Relaxed structures: Cu(111) on Ti-ended Ti3AlC2(0001) (312 MAX structure)

The metal film is strained to fit the substrate, and the learned potential PET-MAD placed it. DFT then relaxed the substrate's upper half and the film's two nearest planes, with the rest of the film rigid.

The substrate's slab alone (16 Al, 32 C and 48 Ti atoms), relaxed in r2SCAN+rVV10:
96
Lattice="4.5959 -2.6534 0 6.1278 10.6137 0 0 0 35.8457" pbc="T T F"
Al 0 0 5.5
Al 3.064 0 5.5
Al 1.532 2.653 5.5
Al 4.596 2.653 5.5
Al 3.064 5.307 5.5
Al 6.128 5.307 5.5
Al 4.596 7.96 5.5
Al 7.66 7.96 5.5
Ti 3.064 -1.769 7.735
Ti 1.532 0.884 7.735
Ti 4.596 0.884 7.735
Ti 3.064 3.538 7.735
Ti 6.128 3.538 7.735
Ti 4.596 6.191 7.735
Ti 7.66 6.191 7.735
Ti 6.128 8.845 7.735
C 1.532 -0.884 8.824
C 4.596 -0.884 8.824
C 3.064 1.769 8.824
C 6.128 1.769 8.824
C 4.596 4.422 8.824
C 7.66 4.422 8.824
C 6.128 7.076 8.824
C 9.192 7.076 8.824
Ti 0 0 10.104
Ti 3.064 0 10.104
Ti 1.532 2.653 10.104
Ti 4.596 2.653 10.104
Ti 3.064 5.307 10.104
Ti 6.128 5.307 10.104
Ti 4.596 7.96 10.104
Ti 7.66 7.96 10.104
C 3.064 -1.769 11.401
C 1.532 0.884 11.401
C 4.596 0.884 11.401
C 3.064 3.538 11.401
C 6.128 3.538 11.401
C 4.596 6.191 11.401
C 7.66 6.191 11.401
C 6.128 8.845 11.401
Ti 1.532 -0.884 12.473
Ti 4.596 -0.884 12.473
Ti 3.064 1.769 12.473
Ti 6.128 1.769 12.473
Ti 4.596 4.423 12.473
Ti 7.66 4.422 12.473
Ti 6.128 7.076 12.473
Ti 9.192 7.076 12.473
Al 0 0 14.757
Al 3.064 0 14.757
Al 1.532 2.653 14.757
Al 4.596 2.653 14.757
Al 3.064 5.307 14.757
Al 6.128 5.307 14.757
Al 4.596 7.96 14.757
Al 7.66 7.96 14.757
Ti 1.532 -0.884 17.043
Ti 4.595 -0.884 17.043
Ti 3.064 1.769 17.043
Ti 6.128 1.769 17.043
Ti 4.596 4.423 17.043
Ti 7.66 4.423 17.043
Ti 6.128 7.076 17.043
Ti 9.191 7.076 17.043
C 3.064 -1.769 18.118
C 1.532 0.885 18.118
C 4.596 0.885 18.118
C 3.064 3.538 18.118
C 6.128 3.538 18.118
C 4.596 6.192 18.118
C 7.66 6.192 18.118
C 6.128 8.845 18.118
Ti 0 0 19.396
Ti 3.064 0 19.396
Ti 1.532 2.654 19.396
Ti 4.596 2.654 19.396
Ti 3.064 5.307 19.396
Ti 6.128 5.307 19.396
Ti 4.596 7.961 19.396
Ti 7.66 7.961 19.396
C 1.532 -0.884 20.725
C 4.596 -0.884 20.725
C 3.064 1.769 20.725
C 6.128 1.769 20.725
C 4.596 4.423 20.725
C 7.66 4.422 20.725
C 6.128 7.076 20.725
C 9.192 7.076 20.725
Ti 3.064 -1.769 21.748
Ti 1.532 0.884 21.748
Ti 4.596 0.884 21.748
Ti 3.064 3.538 21.748
Ti 6.128 3.538 21.748
Ti 4.596 6.191 21.748
Ti 7.66 6.191 21.748
Ti 6.128 8.845 21.748

The strained film alone (48 Cu atoms), relaxed in r2SCAN+rVV10:
48
Lattice="4.5959 -2.6534 0 6.1278 10.6137 0 0 0 35.8457" pbc="T T F"
Cu 5.172 -0.995 24.06
Cu 2.874 0.332 24.06
Cu 5.045 1.438 24.06
Cu 7.215 2.543 24.06
Cu 2.747 2.764 24.06
Cu 4.917 3.87 24.06
Cu 7.087 4.976 24.06
Cu 9.258 6.081 24.06
Cu 4.789 6.302 24.06
Cu 6.96 7.408 24.06
Cu 9.13 8.513 24.06
Cu 6.832 9.84 24.06
Cu 4.397 -2.34 26.1
Cu 2.099 -1.013 26.1
Cu 4.27 0.092 26.1
Cu 6.44 1.198 26.1
Cu 1.972 1.419 26.1
Cu 4.142 2.525 26.1
Cu 6.312 3.63 26.1
Cu 8.482 4.736 26.1
Cu 4.014 4.957 26.1
Cu 6.185 6.063 26.1
Cu 8.355 7.168 26.1
Cu 6.057 8.495 26.1
Cu 3.505 -1.237 28.151
Cu 5.675 -0.131 28.151
Cu 1.207 0.09 28.151
Cu 3.377 1.196 28.151
Cu 5.547 2.301 28.151
Cu 7.717 3.407 28.151
Cu 3.249 3.628 28.151
Cu 5.42 4.733 28.151
Cu 7.59 5.839 28.151
Cu 9.76 6.945 28.151
Cu 5.292 7.166 28.151
Cu 7.462 8.271 28.151
Cu 4.994 -1.31 30.207
Cu 2.696 0.016 30.207
Cu 4.866 1.122 30.207
Cu 7.037 2.227 30.207
Cu 2.568 2.449 30.207
Cu 4.739 3.554 30.207
Cu 6.909 4.66 30.207
Cu 9.079 5.765 30.207
Cu 4.611 5.986 30.207
Cu 6.781 7.092 30.207
Cu 8.952 8.198 30.207
Cu 6.654 9.524 30.207
